Relaxed surfaces of KCr4O8 (I4/m)

Miller indices refer to the conventional cell with roughly a = 9.9 Å, c = 3.0 Å. A slab's termination, or an adsorbate's site, needn't be the most stable one. Unless it was free, the lattice is the bulk crystal's, which may come from another functional.

A (100) slab (16 Cr, 4 K and 32 O atoms, net moment 36 μB), relaxed in RPBE:
52
Lattice="5.9683 0 0 0 9.9397 0 0 0 25.4997" pbc="T T F"
K 0 9.874 8.111
O 2.984 6.715 8.179
O 0 6.793 8.182
O 1.491 4.617 9.242
O 4.478 4.617 9.242
Cr 1.499 6.552 9.241
Cr 4.47 6.552 9.241
O 1.471 2.124 9.295
O 4.497 2.124 9.295
Cr 2.984 3.389 9.425
Cr 0 3.431 9.483
O 1.485 8.395 9.831
O 4.483 8.395 9.831
O 0 6.495 10.7
O 2.984 6.521 10.682
O 0 0.397 11.104
O 2.984 0.404 11.126
Cr 0 8.335 11.146
Cr 2.984 8.388 11.11
Cr 1.495 1.592 11.236
Cr 4.474 1.592 11.236
O 2.984 2.987 11.233
O 0 2.999 11.269
O 1.495 8.302 12.365
O 4.473 8.302 12.365
K 1.497 4.97 12.75
K 4.471 4.97 12.75
O 1.495 1.637 13.135
O 4.473 1.637 13.135
O 0 6.941 14.231
O 2.984 6.952 14.266
Cr 1.495 8.348 14.264
Cr 4.474 8.348 14.264
Cr 0 1.604 14.354
Cr 2.984 1.552 14.389
O 0 9.543 14.395
O 2.984 9.535 14.373
O 0 3.444 14.799
O 2.984 3.418 14.817
O 1.485 1.545 15.668
O 4.483 1.545 15.668
Cr 0 6.509 16.016
Cr 2.984 6.55 16.075
O 1.471 7.816 16.205
O 4.497 7.816 16.205
Cr 1.499 3.388 16.259
Cr 4.47 3.388 16.259
O 1.491 5.322 16.258
O 4.478 5.322 16.258
O 0 3.147 17.317
O 2.984 3.224 17.321
K 0 0.066 17.389

A (100) slab with C added as an adsorbate (1 C, 32 Cr, 8 K and 64 O atoms, net moment 72 μB), relaxed in RPBE with the first 54 atoms held:
105
Lattice="5.9683 9.9397 0 -5.9683 9.9397 0 0 0 25.4997" pbc="T T F"
O -2.984 6.715 6.929
O 2.984 6.715 6.929
O 0 6.793 6.932
K 0 9.874 6.861
O 0 16.733 6.932
K 0 19.813 6.861
O -1.491 4.617 7.992
O 1.491 4.617 7.992
Cr -1.499 6.552 7.991
Cr 1.499 6.552 7.991
O -4.497 12.064 8.045
O -1.471 12.064 8.045
O 1.471 12.064 8.045
O 4.497 12.064 8.045
O -1.491 14.557 7.992
O 1.491 14.557 7.992
Cr -1.499 16.492 7.991
Cr 1.499 16.492 7.991
Cr 0 3.431 8.233
Cr -2.984 13.329 8.175
Cr 2.984 13.329 8.175
Cr 0 13.37 8.233
O -4.483 8.395 8.581
O -1.485 8.395 8.581
O 1.485 8.395 8.581
O 4.483 8.395 8.581
O -2.984 6.521 9.432
O 2.984 6.521 9.432
O 0 6.495 9.45
O 0 16.435 9.45
O 0 0.397 9.854
Cr 0 8.335 9.896
Cr -2.984 8.388 9.86
Cr 2.984 8.388 9.86
O -2.984 10.344 9.876
O 0 10.337 9.854
O 2.984 10.344 9.876
Cr 0 18.275 9.896
O 0 2.999 10.019
Cr -4.474 11.531 9.986
Cr -1.495 11.531 9.986
Cr 1.495 11.531 9.986
Cr 4.474 11.531 9.986
O -2.984 12.927 9.983
O 0 12.939 10.019
O 2.984 12.927 9.983
O -4.473 8.302 11.115
O -1.495 8.302 11.115
O 1.495 8.302 11.115
O 4.473 8.302 11.115
K -1.497 4.97 11.5
K 1.497 4.97 11.5
K -1.497 14.909 11.5
K 1.497 14.909 11.5
O -4.469 11.583 11.882
O -1.495 11.586 11.884
O 1.495 11.58 11.881
O 4.478 11.586 11.882
Cr -1.499 8.366 12.941
O 2.979 6.96 13.032
Cr -4.476 8.358 13.024
Cr 1.491 8.354 13.032
Cr 4.473 8.363 13.006
O -0.002 16.891 12.991
Cr 0.003 1.623 13.098
O -2.963 7.002 13.103
O -0.029 7 13.1
O 2.991 9.548 13.118
O -2.986 9.557 13.104
O -0.009 9.561 13.142
Cr -2.982 11.499 13.134
Cr 0.002 11.537 13.1
Cr 2.992 11.498 13.13
O -0.007 19.495 13.144
O 0.04 3.454 13.518
O -2.998 13.373 13.567
O 0.008 13.397 13.558
O 2.975 13.37 13.55
O -4.482 11.474 14.421
O -1.479 11.495 14.423
O 1.497 11.482 14.41
O 4.487 11.522 14.412
Cr 3.004 6.576 14.843
Cr -0.025 16.474 14.78
O -1.496 5.332 14.872
Cr -3.086 6.535 14.926
Cr 0.097 6.514 14.914
Cr -1.513 3.429 15.013
Cr 1.517 3.371 14.977
O -4.531 7.837 14.996
O 4.496 7.842 14.962
O 1.505 7.854 15.009
Cr -1.484 13.325 15.023
Cr 1.492 13.322 14.964
O -1.491 15.274 15.013
O 1.478 15.282 15.046
O 1.505 5.35 15.077
O -1.513 8.098 15.203
O -0.041 3.194 16.03
K -0.015 0.092 16.149
C -1.519 7.224 16.139
O -0.004 13.085 16.08
O -2.98 13.165 16.065
O 3.032 13.195 16.062
K 0.208 10.229 16.31

A (100) slab with C added as an adsorbate (1 C, 32 Cr, 8 K and 64 O atoms, net moment 74 μB), relaxed in RPBE with the first 54 atoms held:
105
Lattice="5.9683 9.9397 0 -5.9683 9.9397 0 0 0 25.4997" pbc="T T F"
O -2.984 6.715 6.929
O 2.984 6.715 6.929
O 0 6.793 6.932
K 0 9.874 6.861
O 0 16.733 6.932
K 0 19.813 6.861
O -1.491 4.617 7.992
O 1.491 4.617 7.992
Cr -1.499 6.552 7.991
Cr 1.499 6.552 7.991
O -4.497 12.064 8.045
O -1.471 12.064 8.045
O 1.471 12.064 8.045
O 4.497 12.064 8.045
O -1.491 14.557 7.992
O 1.491 14.557 7.992
Cr -1.499 16.492 7.991
Cr 1.499 16.492 7.991
Cr 0 3.431 8.233
Cr -2.984 13.329 8.175
Cr 2.984 13.329 8.175
Cr 0 13.37 8.233
O -4.483 8.395 8.581
O -1.485 8.395 8.581
O 1.485 8.395 8.581
O 4.483 8.395 8.581
O -2.984 6.521 9.432
O 2.984 6.521 9.432
O 0 6.495 9.45
O 0 16.435 9.45
O 0 0.397 9.854
Cr 0 8.335 9.896
Cr -2.984 8.388 9.86
Cr 2.984 8.388 9.86
O -2.984 10.344 9.876
O 0 10.337 9.854
O 2.984 10.344 9.876
Cr 0 18.275 9.896
O 0 2.999 10.019
Cr -4.474 11.531 9.986
Cr -1.495 11.531 9.986
Cr 1.495 11.531 9.986
Cr 4.474 11.531 9.986
O -2.984 12.927 9.983
O 0 12.939 10.019
O 2.984 12.927 9.983
O -4.473 8.302 11.115
O -1.495 8.302 11.115
O 1.495 8.302 11.115
O 4.473 8.302 11.115
K -1.497 4.97 11.5
K 1.497 4.97 11.5
K -1.497 14.909 11.5
K 1.497 14.909 11.5
O -4.485 11.577 11.892
O -1.496 11.588 11.889
O 1.505 11.582 11.893
O 4.48 11.583 11.894
Cr 4.462 8.384 12.919
O -2.997 6.961 13.044
O 0 6.953 12.997
Cr 1.488 8.347 13.037
Cr -4.479 8.354 13.026
Cr -1.504 8.357 13.01
O -0.041 16.887 12.998
Cr 0.002 1.655 13.111
O -2.996 9.545 13.136
Cr -2.984 11.506 13.139
Cr 0.001 11.534 13.106
Cr 2.995 11.506 13.145
O 3.036 6.999 13.184
O 3.006 9.543 13.171
O -0.008 9.551 13.151
O -0.043 19.47 13.243
O 0.015 3.473 13.533
O -2.99 13.392 13.58
O 0.007 13.409 13.583
O 3.006 13.369 13.597
O -4.472 11.508 14.424
O -1.493 11.502 14.432
O 1.488 11.476 14.43
O 4.493 11.501 14.445
Cr 0.102 16.325 14.711
Cr -0.032 6.532 14.783
Cr -2.966 6.567 14.858
Cr 1.508 3.404 15.008
O -1.498 5.333 15.044
Cr 2.888 6.574 15.024
O -4.542 7.797 15.001
O -1.486 7.836 14.982
O 1.423 7.871 15.006
Cr -1.491 13.33 15.013
Cr 1.471 13.284 15.013
Cr -1.543 3.381 15.058
O 1.427 5.341 15.057
O 1.547 15.238 15.057
O -1.437 15.381 15.059
O -0.001 3.14 16.059
O -0.001 13.087 16.103
O -2.993 13.24 16.089
O 3.021 13.156 16.124
K -0.045 10.04 16.155
K -5.76 10.188 16.224
C 3.139 6.803 17.071
O 3.363 7.089 18.162

A (100) slab with O added as an adsorbate (32 Cr, 8 K and 65 O atoms, net moment 70 μB), relaxed in RPBE with the first 54 atoms held:
105
Lattice="5.9683 9.9397 0 -5.9683 9.9397 0 0 0 25.4997" pbc="T T F"
O -2.984 6.715 6.929
O 2.984 6.715 6.929
O 0 6.793 6.932
K 0 9.874 6.861
O 0 16.733 6.932
K 0 19.813 6.861
O -1.491 4.617 7.992
O 1.491 4.617 7.992
Cr -1.499 6.552 7.991
Cr 1.499 6.552 7.991
O -4.497 12.064 8.045
O -1.471 12.064 8.045
O 1.471 12.064 8.045
O 4.497 12.064 8.045
O -1.491 14.557 7.992
O 1.491 14.557 7.992
Cr -1.499 16.492 7.991
Cr 1.499 16.492 7.991
Cr 0 3.431 8.233
Cr -2.984 13.329 8.175
Cr 2.984 13.329 8.175
Cr 0 13.37 8.233
O -4.483 8.395 8.581
O -1.485 8.395 8.581
O 1.485 8.395 8.581
O 4.483 8.395 8.581
O -2.984 6.521 9.432
O 2.984 6.521 9.432
O 0 6.495 9.45
O 0 16.435 9.45
O 0 0.397 9.854
Cr 0 8.335 9.896
Cr -2.984 8.388 9.86
Cr 2.984 8.388 9.86
O -2.984 10.344 9.876
O 0 10.337 9.854
O 2.984 10.344 9.876
Cr 0 18.275 9.896
O 0 2.999 10.019
Cr -4.474 11.531 9.986
Cr -1.495 11.531 9.986
Cr 1.495 11.531 9.986
Cr 4.474 11.531 9.986
O -2.984 12.927 9.983
O 0 12.939 10.019
O 2.984 12.927 9.983
O -4.473 8.302 11.115
O -1.495 8.302 11.115
O 1.495 8.302 11.115
O 4.473 8.302 11.115
K -1.497 4.97 11.5
K 1.497 4.97 11.5
K -1.497 14.909 11.5
K 1.497 14.909 11.5
O -4.471 11.563 11.883
O -1.498 11.563 11.883
O 1.493 11.566 11.883
O 4.476 11.566 11.883
O 0.003 6.936 12.964
O -2.984 6.954 13
Cr 1.541 8.308 13.022
Cr 4.427 8.308 13.022
Cr -4.485 8.351 13.011
Cr -1.483 8.351 13.011
O -0.003 16.876 12.964
Cr 0.002 1.578 13.106
O 2.984 7.019 13.066
O -2.984 9.531 13.125
O 0 9.535 13.141
O 2.984 9.535 13.117
Cr -2.984 11.476 13.137
Cr -0.002 11.517 13.106
Cr 2.984 11.495 13.136
O 0 19.475 13.141
O 0.005 3.437 13.533
O -2.984 13.345 13.548
O -0.005 13.377 13.533
O 2.984 13.355 13.538
O -4.483 11.481 14.418
O -1.485 11.481 14.418
O 1.484 11.485 14.416
O 4.484 11.485 14.416
Cr 0.021 6.514 14.743
Cr -0.021 16.453 14.743
Cr -2.984 6.54 14.799
O -4.497 7.804 14.939
O -1.471 7.804 14.939
Cr -1.487 3.395 14.991
Cr 1.511 3.403 14.976
O -1.481 5.323 14.961
O 1.526 5.353 14.979
O 1.451 7.843 14.951
O 4.517 7.843 14.951
Cr -1.511 13.342 14.976
Cr 1.487 13.335 14.991
O -1.526 15.293 14.979
O 1.481 15.263 14.961
Cr 2.984 6.621 15.294
O 0 3.173 16.04
O 0 13.112 16.04
O -2.984 13.178 16.043
O 2.984 13.184 16.037
K -0.019 0.067 16.179
K 0.019 10.007 16.179
O 2.983 6.789 16.874

A (100) slab (32 Cr, 8 K and 64 O atoms, net moment 72 μB), relaxed in RPBE with the first 54 atoms held:
104
Lattice="5.9683 9.9397 0 -5.9683 9.9397 0 0 0 25.4997" pbc="T T F"
O -2.984 6.715 6.929
O 2.984 6.715 6.929
O 0 6.793 6.932
K 0 9.874 6.861
O 0 16.733 6.932
K 0 19.813 6.861
O -1.491 4.617 7.992
O 1.491 4.617 7.992
Cr -1.499 6.552 7.991
Cr 1.499 6.552 7.991
O -4.497 12.064 8.045
O -1.471 12.064 8.045
O 1.471 12.064 8.045
O 4.497 12.064 8.045
O -1.491 14.557 7.992
O 1.491 14.557 7.992
Cr -1.499 16.492 7.991
Cr 1.499 16.492 7.991
Cr 0 3.431 8.233
Cr -2.984 13.329 8.175
Cr 2.984 13.329 8.175
Cr 0 13.37 8.233
O -4.483 8.395 8.581
O -1.485 8.395 8.581
O 1.485 8.395 8.581
O 4.483 8.395 8.581
O -2.984 6.521 9.432
O 2.984 6.521 9.432
O 0 6.495 9.45
O 0 16.435 9.45
O 0 0.397 9.854
Cr 0 8.335 9.896
Cr -2.984 8.388 9.86
Cr 2.984 8.388 9.86
O -2.984 10.344 9.876
O 0 10.337 9.854
O 2.984 10.344 9.876
Cr 0 18.275 9.896
O 0 2.999 10.019
Cr -4.474 11.531 9.986
Cr -1.495 11.531 9.986
Cr 1.495 11.531 9.986
Cr 4.474 11.531 9.986
O -2.984 12.927 9.983
O 0 12.939 10.019
O 2.984 12.927 9.983
O -4.473 8.302 11.115
O -1.495 8.302 11.115
O 1.495 8.302 11.115
O 4.473 8.302 11.115
K -1.497 4.97 11.5
K 1.497 4.97 11.5
K -1.497 14.909 11.5
K 1.497 14.909 11.5
O -4.473 11.577 11.884
O -1.495 11.577 11.884
O 1.496 11.575 11.884
O 4.473 11.575 11.884
O 0.001 6.939 12.978
O -2.984 6.954 13.018
O 2.984 6.953 13.019
Cr -4.473 8.348 13.014
Cr -1.495 8.348 13.014
Cr 1.495 8.349 13.012
Cr 4.473 8.349 13.012
O -0.001 16.879 12.978
Cr 0 1.602 13.104
O -2.984 9.536 13.124
O -0.001 9.543 13.145
O 2.984 9.537 13.122
Cr -2.984 11.492 13.139
Cr 0 11.541 13.104
Cr 2.984 11.493 13.137
O 0.001 19.482 13.145
O -0.004 3.444 13.549
O 0.004 13.384 13.549
O -2.984 13.362 13.565
O 2.984 13.356 13.562
O -4.482 11.486 14.416
O -1.486 11.486 14.416
O 1.486 11.483 14.418
O 4.482 11.483 14.418
Cr -0.001 6.507 14.761
Cr -2.984 6.552 14.827
Cr 2.984 6.557 14.829
Cr 0.001 16.447 14.761
Cr -1.494 3.387 15.006
Cr 1.499 3.391 15.005
O -1.49 5.323 15.005
O 1.489 5.323 15.005
O -4.497 7.815 14.956
O -1.471 7.815 14.956
O 1.47 7.817 14.954
O 4.499 7.817 14.954
Cr -1.499 13.331 15.005
Cr 1.494 13.327 15.006
O -1.489 15.262 15.005
O 1.49 15.263 15.005
K 0.002 0.069 16.139
O -0.002 3.144 16.067
K -0.002 10.009 16.139
O 0.002 13.084 16.067
O -2.984 13.166 16.069
O 2.984 13.168 16.061

A (100) slab with O added as an adsorbate (16 Cr, 4 K and 33 O atoms, net moment 34 μB), relaxed in RPBE with the first 29 atoms held:
53
Lattice="5.9683 0 0 0 9.9397 0 0 0 25.4997" pbc="T T F"
O 2.984 6.715 6.929
O 0 6.793 6.932
K 0 9.874 6.861
O 1.471 2.124 8.045
O 4.497 2.124 8.045
O 1.491 4.617 7.992
O 4.478 4.617 7.992
Cr 1.499 6.552 7.991
Cr 4.47 6.552 7.991
Cr 0 3.431 8.233
Cr 2.984 3.389 8.175
O 1.485 8.395 8.581
O 4.483 8.395 8.581
O 2.984 6.521 9.432
O 0 6.495 9.45
O 0 0.397 9.855
O 2.984 0.404 9.876
Cr 0 8.335 9.896
Cr 2.984 8.388 9.86
Cr 1.495 1.592 9.986
Cr 4.474 1.592 9.986
O 0 2.999 10.019
O 2.984 2.987 9.983
O 1.495 8.302 11.115
O 4.473 8.302 11.115
K 1.497 4.97 11.5
K 4.471 4.97 11.5
O 1.495 1.637 11.885
O 4.473 1.637 11.885
O 0 6.938 12.943
Cr 1.531 8.325 13.019
Cr 4.437 8.325 13.019
Cr 0 1.563 13.109
Cr 2.984 1.56 13.138
O 2.984 7.033 13.067
O 0 9.543 13.134
O 2.984 9.544 13.116
O 0 3.443 13.526
O 2.984 3.417 13.526
O 1.485 1.555 14.419
O 4.484 1.555 14.419
Cr 0 6.528 14.711
O 1.511 5.363 14.935
O 4.457 5.363 14.935
O 1.441 7.846 14.935
O 4.527 7.846 14.935
Cr 1.496 3.42 14.966
Cr 4.472 3.42 14.966
Cr 2.984 6.618 15.248
O 0 3.211 16.025
O 2.984 3.269 16.014
K 0 0.066 16.215
O 2.984 6.778 16.828

A (100) slab with Cl added as an adsorbate (1 Cl, 16 Cr, 4 K and 32 O atoms, net moment 35 μB), relaxed in RPBE with the first 29 atoms held:
53
Lattice="5.9683 0 0 0 9.9397 0 0 0 25.4997" pbc="T T F"
O 2.984 6.715 6.929
O 0 6.793 6.932
K 0 9.874 6.861
O 1.471 2.124 8.045
O 4.497 2.124 8.045
O 1.491 4.617 7.992
O 4.478 4.617 7.992
Cr 1.499 6.552 7.991
Cr 4.47 6.552 7.991
Cr 0 3.431 8.233
Cr 2.984 3.389 8.175
O 1.485 8.395 8.581
O 4.483 8.395 8.581
O 2.984 6.521 9.432
O 0 6.495 9.45
O 0 0.397 9.855
O 2.984 0.404 9.876
Cr 0 8.335 9.896
Cr 2.984 8.388 9.86
Cr 1.495 1.592 9.986
Cr 4.474 1.592 9.986
O 0 2.999 10.019
O 2.984 2.987 9.983
O 1.495 8.302 11.115
O 4.473 8.302 11.115
K 1.497 4.97 11.5
K 4.471 4.97 11.5
O 1.495 1.637 11.885
O 4.473 1.637 11.885
O 2.984 6.951 12.97
Cr 1.473 8.35 13.023
Cr 4.495 8.35 13.023
Cr 2.984 1.542 13.144
Cr 0 1.614 13.118
O 0 7.002 13.066
O 2.984 9.548 13.106
O 0 9.554 13.124
O 2.984 3.436 13.527
O 0 3.458 13.495
O 1.479 1.571 14.414
O 4.489 1.571 14.414
Cr 2.984 6.575 14.756
O 1.515 5.364 14.938
O 4.453 5.364 14.938
O 1.531 7.876 14.904
O 4.437 7.876 14.904
Cr 1.509 3.455 14.967
Cr 4.46 3.455 14.967
Cr 0 6.619 15.021
O 0 3.25 15.98
O 2.984 3.25 16.012
K 0 0.032 16.369
Cl 0 6.86 17.341

A (100) slab (24 Cr, 6 K and 48 O atoms, net moment 54 μB), relaxed in r2SCAN:
78
Lattice="5.8742 0 0 0 9.7448 0 0 0 30.1771" pbc="T T F"
O 2.967 6.604 8.028
K 0.012 0.01 8.192
O 5.796 6.638 8.212
Cr 4.203 6.461 9.102
O 1.47 4.557 9.227
O 4.389 4.582 9.16
O 1.44 2.088 9.275
O 4.421 2.094 9.272
Cr 1.331 6.42 9.279
Cr 2.936 3.341 9.381
Cr 5.868 3.385 9.426
O 4.409 8.219 9.747
O 1.465 8.233 9.776
O 2.99 6.374 10.571
O 0.044 6.35 10.691
O 2.939 0.399 11.046
O 5.866 0.383 11.019
Cr 2.953 8.255 11.036
Cr 0.017 8.177 11.085
Cr 1.464 1.586 11.169
Cr 4.404 1.589 11.173
O 2.933 2.948 11.186
O 0 2.952 11.215
O 1.476 8.145 12.263
O 4.402 8.131 12.263
K 4.413 4.953 12.626
K 1.478 4.889 12.716
O 1.469 1.576 13.031
O 4.403 1.578 13.031
Cr 4.405 8.15 14.136
Cr 1.468 8.151 14.142
Cr 2.937 1.482 14.25
Cr 5.873 1.489 14.246
O 0.001 6.842 14.15
O 2.936 6.842 14.157
O 2.939 9.356 14.23
O 5.872 9.355 14.235
O 0.001 3.373 14.626
O 2.937 3.371 14.626
O 1.468 1.499 15.551
O 4.406 1.502 15.551
Cr 1.469 3.384 15.931
Cr 4.406 3.391 15.928
O 1.471 5.262 15.942
O 4.404 5.261 15.947
Cr 0 6.466 16.035
Cr 2.938 6.467 16.041
O 1.468 7.775 16.027
O 4.407 7.775 16.021
O 2.939 3.294 17.146
O 5.873 3.297 17.146
K 5.865 9.728 17.461
K 2.93 9.665 17.552
O 2.94 6.486 17.915
O 5.867 6.472 17.914
O 1.469 1.921 18.962
O 4.41 1.925 18.991
Cr 0.004 3.287 19.008
Cr 2.939 3.283 19.005
O 4.404 4.473 19.131
Cr 1.452 6.44 19.092
Cr 4.39 6.362 19.141
O 1.477 4.489 19.158
O 1.425 8.267 19.486
O 4.353 8.243 19.606
O 0.004 6.384 20.402
O 2.933 6.398 20.431
Cr 1.475 1.488 20.751
Cr 4.407 1.531 20.796
O 0.028 2.785 20.902
O 2.922 2.779 20.905
Cr 0.138 8.197 20.898
O 2.954 0.291 21.017
O 5.873 0.315 20.95
Cr 3.14 8.156 21.075
K 1.457 4.863 21.985
O 1.547 7.979 21.965
O 4.375 8.013 22.15

A (100) slab (12 Cr, 3 K and 24 O atoms, net moment 27 μB), relaxed in r2SCAN with the first 15 atoms held:
39
Lattice="2.9371 0 0 0 9.7448 0 0 0 29.7895" pbc="T T F"
O 1.469 8.159 12.265
K 1.469 4.872 12.652
O 1.469 1.585 13.04
Cr 1.469 8.149 14.136
Cr 0 1.484 14.248
O 0 6.844 14.154
O 0 9.357 14.238
O 0 3.371 14.624
O 1.469 1.502 15.553
Cr 1.469 3.388 15.929
O 1.469 5.26 15.939
Cr 0 6.468 16.041
O 1.469 7.773 16.023
O 0 3.287 17.137
K 0 0 17.525
O 0 6.745 8.111
K 0 9.74 8.279
O 1.469 4.567 9.149
O 1.469 2.061 9.184
Cr 1.469 6.45 9.187
Cr 0 3.371 9.353
O 1.469 8.288 9.775
O 0 6.394 10.59
O 0 0.41 11.006
Cr 0 8.222 11.081
Cr 1.469 1.617 11.172
O 0 2.974 11.155
O 0 6.483 17.913
O 1.469 1.943 18.952
Cr 0 3.317 19.009
O 1.469 4.497 19.106
Cr 1.469 6.409 19.132
O 1.469 8.259 19.53
O 0 6.412 20.393
Cr 1.469 1.536 20.744
O 0 2.778 20.836
O 0 0.337 20.922
Cr 0 8.179 20.968
O 1.469 8.087 21.977

A (110) slab (16 Cr, 4 K and 32 O atoms, net moment 36 μB), relaxed in r2SCAN:
52
Lattice="5.8742 0 0 1.4686 6.8906 0 0 0 29.3412" pbc="T T F"
O 3.011 4.43 8.114
O 5.973 4.432 8.115
K 1.494 6.828 8.088
Cr 4.443 3.821 9.033
Cr 1.503 3.757 9.074
O 2.914 2.606 9.612
O 5.835 2.567 9.569
O 1.464 0.396 10.259
O 4.417 0.393 10.26
O 1.493 4.922 10.408
O 4.437 4.915 10.418
Cr 2.933 1.382 11.057
Cr 5.868 1.389 11.092
Cr 2.949 5.751 11.387
Cr 5.882 5.751 11.386
O 1.463 2.222 11.958
O 4.396 2.22 11.962
O 4.412 6.692 12.243
O 1.477 6.694 12.25
O 2.939 4.408 12.679
O 5.877 4.409 12.681
Cr 1.468 3.424 13.402
Cr 4.404 3.423 13.401
O 2.937 2.47 14.285
O 5.874 2.469 14.283
K 1.469 0.003 14.671
K 5.874 6.887 14.67
O 1.469 4.422 15.059
O 4.406 4.42 15.057
Cr 2.939 3.468 15.941
Cr 5.875 3.467 15.939
O 1.466 2.481 16.66
O 4.403 2.483 16.662
O 2.93 0.198 17.098
O 5.866 0.197 17.091
O 2.946 4.671 17.38
O 5.879 4.668 17.383
Cr 1.461 1.14 17.955
Cr 4.393 1.139 17.954
Cr 1.475 5.502 18.249
Cr 4.41 5.509 18.284
O 2.906 1.976 18.923
O 5.85 1.968 18.933
O 2.926 6.498 19.081
O 5.878 6.494 19.082
O 4.429 4.284 19.729
O 1.508 4.324 19.773
Cr 2.9 3.069 20.309
Cr 5.839 3.133 20.267
O 1.37 2.458 21.226
O 4.331 2.461 21.227
K 5.849 0.062 21.253
